Relaxed structures from a DFT study of Sr on Cd's site in Mg3CdTe4 (P-43m)

They can include metastable forms and reference structures, such as a clean host or a free molecule. Learned potentials proposed many of the starting structures, and made any amorphous part.

A periodic cell (Cd5Mg18SrTe24), relaxed in r2SCAN+rVV10:
48
Lattice="6.4584 -6.4584 6.4584 6.4584 -6.4584 -6.4584 6.4584 12.9167 0" pbc="T T T"
Sr 6.457 -6.443 -6.448
Te 11.314 -1.582 -4.798
Te 8.061 1.586 -4.792
Te 11.102 4.636 -4.656
Te 8.282 -4.632 -4.643
Mg 9.748 -6.439 -3.162
Mg 6.475 -3.167 -3.161
Mg 12.911 -3.221 -3.22
Mg 9.689 0 -3.202
Mg 6.454 3.221 -3.219
Mg 12.897 3.169 -3.164
Mg 9.629 6.436 -3.17
Te 14.516 4.857 -1.655
Te 11.313 8.058 -1.657
Te 11.329 -4.813 -1.579
Te 14.575 -1.651 -1.648
Te 8.102 -1.593 -1.573
Te 4.793 1.647 -1.646
Te 11.274 1.594 -1.571
Te 8.046 4.811 -1.588
Cd 6.457 -6.457 0.018
Cd 12.946 -6.499 -0.004
Mg 3.286 -3.269 -0.026
Mg 16.08 -3.301 0.009
Mg 9.686 -3.235 0.014
Cd 12.925 -0.064 0
Cd 6.451 0.064 0
Mg 9.685 3.236 0.012
Mg 3.292 3.302 0.01
Mg 16.083 3.269 -0.023
Cd 6.433 6.498 -0.012
Te 11.311 -8.137 1.596
Te 8.091 -4.824 1.644
Te 4.796 -1.575 1.587
Te 14.572 1.579 1.593
Te 11.278 4.826 1.642
Te 8.059 8.138 1.592
Te 11.281 -1.655 1.651
Te 8.088 1.658 1.652
Mg 9.744 -6.474 3.16
Mg 6.445 -3.158 3.151
Mg 9.682 -0.001 3.211
Mg 12.918 3.161 3.156
Mg 9.621 6.47 3.157
Te 4.652 -4.647 4.624
Te 14.707 4.652 4.632
Te 8.11 -1.65 4.799
Te 11.258 1.645 4.8

A periodic cell (Cd5Mg18SrTe24, charge +1, net moment 1 μB), relaxed in r2SCAN+rVV10:
48
Lattice="6.4584 -6.4584 6.4584 6.4584 -6.4584 -6.4584 6.4584 12.9167 0" pbc="T T T"
Te 11.306 -1.583 -4.789
Te 8.067 1.593 -4.795
Te 11.125 4.66 -4.698
Te 8.312 -4.597 -4.614
Mg 9.759 -6.454 -3.154
Mg 6.46 -3.151 -3.152
Mg 12.904 -3.224 -3.225
Mg 9.679 0.003 -3.196
Mg 6.452 3.21 -3.224
Mg 12.875 3.168 -3.174
Mg 9.629 6.425 -3.19
Te 14.574 -1.654 -1.654
Te 14.51 4.845 -1.667
Te 11.322 8.036 -1.669
Te 11.325 -4.803 -1.575
Te 8.106 -1.596 -1.561
Te 4.788 1.638 -1.646
Te 11.265 1.598 -1.569
Te 8.048 4.804 -1.596
Cd 12.965 -6.486 -0.022
Mg 16.086 -3.301 -0.004
Mg 9.68 -3.244 0.027
Cd 12.913 -0.076 -0.02
Sr 0.121 -0.022 -0.032
Cd 6.451 0.063 -0.005
Mg 9.677 3.237 0.014
Mg 3.293 3.316 -0.019
Mg 16.09 3.253 -0.03
Cd 12.924 6.447 0.029
Cd 6.42 6.48 -0.033
Mg 9.757 9.613 -0.003
Te 11.328 -8.14 1.562
Te 11.288 -1.654 1.649
Te 4.792 -1.581 1.58
Te 14.569 1.562 1.569
Te 8.078 1.656 1.646
Te 11.271 4.831 1.638
Te 8.036 8.126 1.59
Te 8.083 -4.834 1.651
Mg 9.77 -6.476 3.133
Mg 12.889 3.129 3.125
Mg 6.433 -3.163 3.156
Mg 9.677 -0.003 3.195
Mg 9.615 6.477 3.161
Te 14.771 4.567 4.558
Te 11.139 8.232 4.647
Te 8.105 -1.649 4.783
Te 11.252 1.634 4.793

A periodic cell (Cd5Mg18SrTe24, charge +2), relaxed in r2SCAN+rVV10:
48
Lattice="6.4584 -6.4584 6.4584 6.4584 -6.4584 -6.4584 6.4584 12.9167 0" pbc="T T T"
Te 11.152 -1.602 -4.888
Te 8.224 1.755 -4.866
Te 7.58 -5.334 -4.638
Te 12.084 5.617 -4.369
Mg 9.706 0.086 -3.203
Mg 6.564 3.279 -3.23
Mg 9.641 -6.47 -3.028
Mg 6.443 -3.306 -3.004
Mg 13.129 3.379 -2.941
Mg 9.83 6.65 -2.942
Te 14.567 -1.584 -1.809
Te 4.943 1.606 -1.675
Te 11.386 -4.781 -1.611
Te 8.149 -1.587 -1.626
Te 11.32 1.73 -1.614
Te 8.185 4.856 -1.589
Te 8.241 -8.06 -1.264
Te 4.838 -4.703 -1.255
Mg 15.169 -4.234 -1.059
Mg 3.422 3.464 -0.417
Cd 12.941 -0.004 -0.067
Mg 9.727 -3.209 -0.023
Cd 6.438 6.438 -0.019
Mg 9.906 -9.787 0.066
Mg 3.136 -3.026 0.09
Cd 6.495 -0.019 0.071
Mg 9.754 3.284 0.096
Cd 6.528 -6.394 0.238
Cd 12.864 -6.441 0.228
Te 11.401 -1.674 1.57
Te 14.761 1.418 1.558
Te 7.879 8.271 1.575
Te 8.193 -4.694 1.725
Te 4.773 -1.498 1.715
Te 8.122 1.678 1.678
Te 11.363 -8.161 1.776
Te 11.325 4.838 1.797
Mg 9.802 -0.05 3.046
Mg 13.24 3.137 3.006
Mg 9.626 6.761 2.995
Mg 6.36 3.302 3.083
Mg 9.704 -6.456 3.229
Mg 6.433 -3.142 3.202
Te 4.878 -4.824 4.732
Te 11.359 1.642 4.691
Te 8.089 -8.073 4.752
Te 8.053 -1.419 4.782
Sr 11.422 4.964 5.455

A periodic cell (Cd5Mg18SrTe24, charge +1, net moment 1 μB), relaxed in HSE06:
48
Lattice="6.4584 -6.4584 6.4584 6.4584 -6.4584 -6.4584 6.4584 12.9167 0" pbc="T T T"
Te 11.3 -1.587 -4.785
Te 8.066 1.594 -4.805
Te 11.151 4.687 -4.723
Te 8.323 -4.582 -4.598
Mg 9.767 -6.464 -3.15
Mg 12.911 -3.228 -3.225
Mg 9.672 0.009 -3.195
Mg 6.453 3.21 -3.228
Mg 12.859 3.172 -3.18
Mg 9.631 6.413 -3.201
Mg 6.451 -3.141 -3.147
Te 14.575 -1.651 -1.655
Te 14.503 4.846 -1.669
Te 11.316 8.033 -1.672
Te 11.324 -4.803 -1.577
Te 8.105 -1.597 -1.559
Te 4.793 1.633 -1.649
Te 11.27 1.592 -1.567
Te 8.046 4.808 -1.596
Cd 12.964 -6.487 -0.02
Mg 16.093 -3.292 0.003
Mg 9.682 -3.241 0.03
Cd 12.91 -0.08 -0.02
Sr 0.12 -0.008 -0.017
Cd 6.452 0.064 -0.003
Mg 9.675 3.233 0.012
Mg 16.091 3.248 -0.032
Mg 3.296 3.318 -0.037
Cd 12.922 6.444 0.032
Cd 6.419 6.48 -0.038
Mg 9.753 9.611 0.005
Te 11.326 -8.143 1.558
Te 8.079 -4.838 1.649
Te 4.796 -1.585 1.577
Te 14.569 1.56 1.569
Te 8.083 1.651 1.644
Te 11.272 4.831 1.634
Te 8.029 8.118 1.594
Te 11.287 -1.652 1.651
Mg 9.771 -6.475 3.132
Mg 12.885 3.127 3.125
Mg 6.43 -3.168 3.16
Mg 9.678 -0.003 3.196
Mg 9.62 6.476 3.166
Te 14.769 4.569 4.564
Te 11.149 8.219 4.661
Te 8.097 -1.646 4.783
Te 11.253 1.636 4.796

A periodic cell (Cd5Mg18SrTe24), relaxed in HSE06:
48
Lattice="6.4584 -6.4584 6.4584 6.4584 -6.4584 -6.4584 6.4584 12.9167 0" pbc="T T T"
Sr 6.457 -6.446 -6.447
Te 11.312 -1.581 -4.798
Te 8.061 1.583 -4.795
Te 8.266 -4.645 -4.657
Te 11.114 4.651 -4.668
Mg 9.743 -6.435 -3.167
Mg 6.476 -3.172 -3.164
Mg 12.912 -3.22 -3.219
Mg 9.688 0.001 -3.196
Mg 6.454 3.219 -3.22
Mg 12.895 3.174 -3.167
Mg 9.632 6.434 -3.173
Te 8.058 -8.057 -1.652
Te 11.313 8.057 -1.652
Te 11.331 -4.816 -1.579
Te 8.095 -1.592 -1.568
Te 14.575 -1.645 -1.646
Te 4.795 1.643 -1.646
Te 11.28 1.593 -1.567
Te 8.044 4.813 -1.587
Cd 6.456 -6.458 0.016
Cd 12.948 -6.5 -0.006
Mg 3.281 -3.261 -0.029
Mg 16.085 -3.297 0.011
Mg 9.687 -3.235 0.015
Cd 12.925 -0.067 0
Cd 6.45 0.067 -0.001
Mg 9.685 3.235 0.013
Mg 3.288 3.298 0.011
Mg 16.087 3.263 -0.027
Cd 6.43 6.498 -0.012
Te 11.313 -8.136 1.592
Te 8.088 -4.827 1.642
Te 4.801 -1.573 1.586
Te 14.568 1.576 1.59
Te 11.28 4.828 1.64
Te 8.056 8.136 1.589
Te 11.282 -1.651 1.651
Te 8.087 1.653 1.65
Mg 9.741 -6.476 3.162
Mg 6.443 -3.163 3.154
Mg 9.683 0 3.213
Mg 12.922 3.165 3.158
Mg 9.625 6.474 3.159
Te 4.669 -4.665 4.639
Te 14.692 4.671 4.645
Te 8.106 -1.651 4.8
Te 11.262 1.647 4.8

A periodic cell (Cd5Mg18SrTe24, charge +1, net moment 1 μB), relaxed in HSE06:
48
Lattice="6.4584 -6.4584 6.4584 6.4584 -6.4584 -6.4584 6.4584 12.9167 0" pbc="T T T"
Sr 6.637 -6.251 -6.271
Te 11.298 -1.605 -4.772
Te 8.073 1.596 -4.814
Te 11.153 4.695 -4.73
Te 8.523 -4.373 -4.422
Mg 9.665 0.017 -3.197
Mg 12.861 3.162 -3.203
Mg 9.604 6.405 -3.214
Mg 9.818 -6.525 -3.111
Mg 6.362 -3.109 -3.102
Te 4.789 1.601 -1.678
Te 14.491 4.844 -1.684
Te 11.281 8.023 -1.672
Te 11.337 -4.813 -1.574
Te 8.098 -1.605 -1.567
Te 14.558 -1.647 -1.646
Te 11.267 1.591 -1.583
Te 8.037 4.783 -1.611
Mg 16.055 3.227 -0.059
Mg 3.349 3.359 -0.122
Mg 9.684 9.61 -0.055
Cd 12.963 -6.508 0.012
Mg 9.68 -3.254 0.029
Mg 16.104 -3.28 -0.013
Cd 12.917 -0.058 0
Cd 6.428 0.059 0.008
Mg 9.679 3.228 0.002
Cd 12.898 6.439 0.009
Cd 6.434 6.478 -0.047
Te 11.277 -8.148 1.56
Te 8.071 -4.848 1.619
Te 11.275 -1.658 1.636
Te 4.774 -1.624 1.555
Te 8.081 1.634 1.631
Te 14.543 1.592 1.599
Te 11.268 4.814 1.624
Te 8.043 8.09 1.607
Mg 9.695 -6.507 3.145
Mg 6.418 -3.208 3.135
Mg 12.901 -3.254 3.213
Mg 9.677 -0.013 3.194
Mg 6.48 3.216 3.24
Mg 12.894 3.174 3.173
Mg 9.644 6.446 3.177
Te 14.635 4.7 4.689
Te 11.159 8.202 4.677
Te 8.066 -1.654 4.768
Te 11.248 1.619 4.795

A periodic cell (Cd5Mg18SrTe24, charge +2), relaxed in HSE06:
48
Lattice="6.4584 -6.4584 6.4584 6.4584 -6.4584 -6.4584 6.4584 12.9167 0" pbc="T T T"
Te 11.163 -1.606 -4.89
Te 8.205 1.743 -4.869
Te 7.562 -5.355 -4.601
Te 12.09 5.623 -4.375
Mg 9.707 0.082 -3.209
Mg 6.561 3.284 -3.23
Mg 9.652 -6.477 -3.022
Mg 6.437 -3.297 -3.001
Mg 13.134 3.378 -2.943
Mg 9.83 6.656 -2.945
Te 14.584 -1.588 -1.812
Te 4.939 1.61 -1.681
Te 11.394 -4.783 -1.605
Te 8.15 -1.585 -1.623
Te 11.324 1.725 -1.618
Te 8.183 4.862 -1.586
Te 8.242 -8.06 -1.265
Te 4.842 -4.704 -1.257
Mg 15.176 -4.222 -1.048
Mg 3.425 3.471 -0.424
Cd 12.945 -0.01 -0.068
Mg 9.73 -3.21 -0.024
Cd 6.43 6.444 -0.022
Mg 9.91 -9.787 0.065
Mg 3.133 -3.025 0.086
Cd 6.495 -0.015 0.064
Mg 9.755 3.283 0.096
Cd 6.53 -6.394 0.238
Cd 12.864 -6.449 0.217
Te 11.395 -1.669 1.571
Te 14.758 1.423 1.553
Te 7.877 8.268 1.568
Te 8.193 -4.694 1.726
Te 4.78 -1.501 1.711
Te 8.123 1.675 1.683
Te 11.364 -8.153 1.773
Te 11.324 4.839 1.81
Mg 13.238 3.137 3.003
Mg 9.626 6.762 2.991
Mg 9.799 -0.048 3.057
Mg 6.365 3.295 3.088
Mg 9.696 -6.46 3.233
Mg 6.431 -3.15 3.207
Te 4.871 -4.837 4.732
Te 11.352 1.664 4.69
Te 8.049 -1.422 4.779
Te 14.532 4.838 4.75
Sr 11.44 4.982 5.446

A periodic cell (Cd5Mg18SrTe24, charge +1, net moment 1 μB), relaxed in DD-RSH-CAM:
48
Lattice="6.4584 -6.4584 6.4584 6.4584 -6.4584 -6.4584 6.4584 12.9167 0" pbc="T T T"
Sr 6.738 -6.232 -6.291
Te 8.119 1.627 -4.814
Te 11.237 4.771 -4.78
Te 11.206 -1.698 -4.74
Te 8.614 -4.287 -4.462
Mg 12.938 -3.278 -3.177
Mg 9.626 0.024 -3.164
Mg 12.866 3.182 -3.227
Mg 9.634 6.416 -3.241
Mg 9.835 -6.487 -3.083
Mg 6.391 -3.096 -3.086
Te 4.796 1.567 -1.729
Te 14.523 4.828 -1.695
Te 11.314 8.007 -1.684
Te 14.558 -1.655 -1.646
Te 11.269 1.604 -1.611
Te 8.045 4.773 -1.636
Te 11.346 -4.815 -1.521
Te 8.075 -1.586 -1.527
Mg 3.344 3.36 -0.275
Mg 16.08 3.203 -0.067
Cd 6.441 6.45 -0.06
Mg 9.666 9.563 -0.095
Cd 12.993 -6.492 0.037
Mg 9.661 -3.247 0.045
Mg 16.149 -3.232 -0.007
Cd 12.907 -0.051 -0.012
Cd 6.399 0.049 0.044
Mg 9.675 3.22 -0.009
Cd 12.915 6.408 0.009
Te 11.313 -8.178 1.548
Te 8.069 -4.854 1.636
Te 11.265 -1.653 1.637
Te 4.704 -1.634 1.553
Te 14.547 1.591 1.592
Te 8.067 1.652 1.633
Te 11.261 4.782 1.627
Te 8.036 8.049 1.62
Mg 9.693 -6.565 3.111
Mg 6.373 -3.219 3.111
Mg 12.9 -3.255 3.188
Mg 9.673 0.002 3.177
Mg 12.897 3.155 3.177
Mg 9.664 6.419 3.19
Te 8.034 -1.635 4.709
Te 14.62 4.684 4.682
Te 11.19 8.155 4.696
Te 11.236 1.605 4.81

A periodic cell (Cd5Mg18SrTe24), relaxed in DD-RSH-CAM:
48
Lattice="6.4584 -6.4584 6.4584 6.4584 -6.4584 -6.4584 6.4584 12.9167 0" pbc="T T T"
Sr 6.457 -6.447 -6.447
Te 11.308 -1.586 -4.795
Te 8.065 1.589 -4.792
Te 8.259 -4.652 -4.665
Te 11.121 4.658 -4.675
Mg 9.741 -6.434 -3.17
Mg 6.477 -3.175 -3.166
Mg 12.913 -3.22 -3.219
Mg 9.688 0.001 -3.196
Mg 6.453 3.219 -3.22
Mg 12.894 3.177 -3.17
Mg 9.634 6.433 -3.176
Te 8.063 -8.061 -1.655
Te 11.307 8.062 -1.656
Te 11.327 -4.812 -1.583
Te 8.099 -1.597 -1.572
Te 14.579 -1.649 -1.65
Te 4.791 1.647 -1.649
Te 11.277 1.598 -1.572
Te 8.048 4.81 -1.591
Cd 6.456 -6.458 0.016
Cd 12.948 -6.501 -0.006
Mg 3.277 -3.258 -0.03
Mg 16.088 -3.294 0.012
Mg 9.687 -3.235 0.016
Cd 12.925 -0.067 0
Cd 6.451 0.066 -0.001
Mg 9.685 3.235 0.014
Mg 3.285 3.295 0.012
Mg 16.09 3.26 -0.028
Cd 6.429 6.498 -0.012
Te 11.309 -8.14 1.596
Te 8.092 -4.823 1.646
Te 4.798 -1.578 1.591
Te 14.572 1.581 1.595
Te 11.277 4.824 1.645
Te 8.061 8.14 1.593
Te 11.279 -1.654 1.654
Te 8.091 1.657 1.654
Mg 9.739 -6.476 3.164
Mg 6.442 -3.166 3.157
Mg 9.683 0 3.214
Mg 12.923 3.168 3.161
Mg 9.627 6.475 3.162
Te 4.675 -4.672 4.646
Te 14.686 4.677 4.651
Te 8.11 -1.655 4.796
Te 11.258 1.651 4.796

A periodic cell (Cd5Mg18SrTe24, charge +1, net moment 1 μB), relaxed in DD-RSH-CAM:
48
Lattice="6.4584 -6.4584 6.4584 6.4584 -6.4584 -6.4584 6.4584 12.9167 0" pbc="T T T"
Sr 6.628 -6.259 -6.28
Te 11.286 -1.617 -4.766
Te 8.078 1.602 -4.811
Te 11.158 4.7 -4.733
Te 8.528 -4.367 -4.418
Mg 9.666 0.022 -3.197
Mg 12.861 3.163 -3.205
Mg 9.605 6.404 -3.216
Mg 9.822 -6.532 -3.107
Mg 6.353 -3.107 -3.099
Te 4.787 1.603 -1.683
Te 14.496 4.838 -1.687
Te 11.274 8.027 -1.675
Te 11.33 -4.806 -1.582
Te 14.562 -1.65 -1.649
Te 8.105 -1.614 -1.578
Te 11.264 1.597 -1.588
Te 8.041 4.778 -1.615
Mg 16.057 3.224 -0.059
Mg 3.352 3.361 -0.131
Mg 9.68 9.612 -0.054
Cd 12.963 -6.506 0.011
Mg 9.681 -3.254 0.032
Mg 16.107 -3.277 -0.012
Cd 12.917 -0.057 0
Cd 6.43 0.057 0.007
Mg 9.679 3.228 0.003
Cd 12.898 6.438 0.01
Cd 6.434 6.477 -0.046
Te 11.272 -8.151 1.563
Te 8.075 -4.844 1.623
Te 11.271 -1.662 1.64
Te 4.77 -1.629 1.559
Te 8.085 1.637 1.633
Te 14.547 1.598 1.605
Te 11.264 4.81 1.629
Te 8.049 8.093 1.612
Mg 9.692 -6.507 3.147
Mg 6.416 -3.212 3.137
Mg 12.902 -3.253 3.212
Mg 9.679 -0.012 3.194
Mg 6.484 3.217 3.241
Mg 12.894 3.176 3.176
Mg 9.645 6.446 3.179
Te 14.633 4.704 4.693
Te 11.163 8.198 4.682
Te 8.068 -1.658 4.763
Te 11.244 1.623 4.793

A periodic cell (Cd5Mg18SrTe24, charge +2), relaxed in DD-RSH-CAM:
48
Lattice="6.4584 -6.4584 6.4584 6.4584 -6.4584 -6.4584 6.4584 12.9167 0" pbc="T T T"
Te 11.162 -1.612 -4.888
Te 8.201 1.739 -4.87
Te 7.567 -5.351 -4.586
Te 12.085 5.618 -4.369
Mg 9.709 0.082 -3.215
Mg 6.564 3.285 -3.234
Mg 9.658 -6.484 -3.019
Mg 6.432 -3.294 -2.994
Mg 13.133 3.374 -2.943
Mg 9.826 6.656 -2.945
Te 14.582 -1.587 -1.816
Te 4.938 1.617 -1.687
Te 11.389 -4.777 -1.61
Te 8.158 -1.59 -1.63
Te 11.318 1.727 -1.624
Te 8.186 4.858 -1.591
Te 8.246 -8.07 -1.269
Te 4.831 -4.701 -1.259
Mg 15.196 -4.197 -1.033
Mg 3.427 3.472 -0.423
Cd 12.944 -0.008 -0.066
Mg 9.732 -3.208 -0.022
Cd 6.433 6.445 -0.02
Mg 9.907 -9.789 0.07
Mg 3.132 -3.026 0.09
Cd 6.496 -0.014 0.059
Mg 9.755 3.282 0.091
Cd 12.857 -6.459 0.212
Cd 6.532 -6.393 0.233
Te 11.391 -1.669 1.577
Te 14.757 1.429 1.562
Te 7.884 8.27 1.575
Te 8.197 -4.691 1.727
Te 4.778 -1.506 1.713
Te 8.126 1.679 1.681
Te 11.354 -8.162 1.782
Te 11.32 4.836 1.805
Mg 13.231 3.14 3.004
Mg 9.628 6.757 2.99
Mg 9.795 -0.044 3.056
Mg 6.368 3.292 3.086
Mg 9.695 -6.456 3.234
Mg 6.434 -3.152 3.205
Te 4.863 -4.829 4.727
Te 11.351 1.663 4.686
Te 14.538 4.831 4.746
Te 8.056 -1.427 4.775
Sr 11.44 4.983 5.446
